Relaxed surfaces of NbFeSi2 (Pbam)

Miller indices refer to the conventional cell with roughly a = 8.7 Å, b = 9.7 Å, c = 7.6 Å. A slab's termination, or an adsorbate's site, needn't be the most stable one. Unless it was free, the lattice is the bulk crystal's, which may come from another functional.

A (111) slab (36 Fe, 36 Nb and 72 Si atoms, net moment 2.2 μB), relaxed in r2SCAN with the first 63 atoms held:
144
Lattice="11.4737 0 0 4.9497 11.2039 0 0 0 29.7302" pbc="T T F"
Si 13.009 8.405 11.677
Nb 4.19 8.985 11.745
Fe 11.601 6.505 12.044
Si 6.265 10.697 12.007
Fe 5.873 6.58 12.077
Nb 7.452 4.191 12.221
Si 4.34 1.583 12.287
Si 10.045 4.866 12.397
Nb 8.694 7.144 12.372
Si 13.703 5.524 12.473
Si 14.081 11.083 12.545
Si 4.797 4.533 12.694
Si 12.243 2.022 12.944
Fe 2.781 3.26 12.879
Fe 10.992 8.862 12.879
Si 7.031 1.673 13.27
Nb 9.694 2.393 13.428
Fe 16.182 11.185 13.611
Fe 5.487 0.046 13.661
Si 4.329 7.028 13.69
Nb 6.432 8.803 13.904
Nb 2.666 0.577 14.011
Si 8.981 9.406 13.993
Nb 11.956 4.538 14.135
Si 7.02 6.126 14.088
Si 12.552 10.193 14.058
Si 10.591 6.913 14.153
Nb 13.14 7.516 14.242
Fe 3.389 5.134 14.534
Fe 9.135 5.069 14.485
Si 15.243 9.291 14.456
Nb 4.928 2.722 14.717
Si 7.591 3.442 14.876
Si 2.379 3.093 15.201
Fe 11.841 1.855 15.267
Fe 8.579 7.457 15.267
Si 9.825 0.582 15.451
Si 5.491 5.236 15.6
Si 4.577 0.249 15.749
Si 5.869 10.795 15.673
Nb 10.878 9.175 15.774
Nb 7.171 0.923 15.925
Si 10.282 3.532 15.858
Si 13.307 5.622 16.138
Fe 13.699 9.739 16.068
Fe 7.971 9.814 16.101
Nb 3.909 7.334 16.401
Si 6.563 7.913 16.469
Si 8.059 5.523 16.574
Nb 10.713 6.103 16.642
Fe 6.651 3.623 16.942
Si 12.789 7.815 16.905
Fe 12.397 3.698 16.975
Nb 2.502 1.309 17.118
Si 15.814 9.905 17.185
Si 5.095 1.984 17.294
Nb 3.744 4.262 17.269
Si 8.753 2.642 17.37
Si 9.131 8.201 17.443
Si 11.321 1.651 17.592
Fe 9.305 0.378 17.776
Fe 6.043 5.98 17.776
Si 12.243 10.344 17.842
Si 9.51 4.603 7.476
Si 7.453 8.545 7.676
Fe 7.889 6.224 7.904
Si 5.673 5.121 8.014
Fe 10.946 0.522 8.18
Si 10.149 7.478 8.209
Si 12.153 4.433 8.327
Fe 4.829 2.941 8.69
Nb 3.17 5.29 8.744
Fe 10.458 2.989 8.751
Si 9.195 9.985 8.774
Si 8.809 1.26 8.942
Nb 7.588 3.591 9.041
Si 12.033 8.956 8.984
Si 1.176 1.909 9.102
Si 15.51 9.677 9.134
Nb 6.306 0.451 9.194
Nb 5.481 7.501 9.191
Si 3.639 1.007 9.424
Nb 6.561 10.382 9.372
Fe 14.127 7.862 9.538
Fe 8.437 8.018 9.733
Nb 9.851 5.551 9.938
Si 12.387 6.372 9.869
Fe 13.531 10.359 10.228
Si 7.331 6.029 10.282
Fe 5.352 4.755 10.413
Si 3.313 3.463 10.595
Si 10.507 8.157 10.691
Nb 10.853 0.833 10.78
Si 5.931 2.483 10.794
Si 9.505 3.108 10.844
Si 3.786 6.442 10.981
Nb 12.148 3.783 11.059
Fe 2.239 1.427 11.183
Fe 7.994 1.459 11.213
Si 6.784 8.496 11.239
Nb 8.854 10.244 11.501
Si 11.501 10.775 11.594
Si 7.028 10.009 18.142
Nb 9.712 10.698 18.348
Si 10.839 4.187 18.541
Fe 11.258 8.301 18.521
Fe 5.469 8.377 18.613
Nb 12.934 5.946 18.808
Si 4.031 6.494 18.876
Si 7.568 7.262 18.913
Nb 14.153 8.848 18.941
Si 2.019 3.191 19.008
Si 5.635 4.012 19.01
Nb 6.996 1.684 19.082
Nb 8.185 4.631 19.158
Fe 4.173 2.172 19.348
Si 10.287 6.447 19.403
Fe 9.844 2.267 19.496
Nb 4.9 11.078 19.633
Si 2.707 0.52 19.767
Si 8.822 0.122 19.954
Fe 3.574 4.533 20.026
Si 9.84 8.818 20.339
Fe 11.735 10.138 20.269
Si 12.019 2.428 20.71
Nb 5.911 6.156 20.681
Si 12.383 7.909 20.68
Nb 7.149 9.235 20.68
Si 5.294 0.717 20.832
Si 4.654 8.466 20.84
Fe 8.588 6.951 20.983
Nb 10.46 4.488 21.096
Fe 3.026 6.847 21.086
Si 8.38 2.837 21.341
Si 13.097 4.917 21.3
Nb 5.797 3.308 21.439
Si 3.228 2.58 21.459
Fe 1.688 0.72 21.776
Nb 14.053 9.668 21.768
Fe 7.469 0.743 21.88
Nb 10.206 1.115 21.956
Si 7.903 4.999 21.968
Si 3.963 5.008 22.279
Si 5.17 10.225 22.316
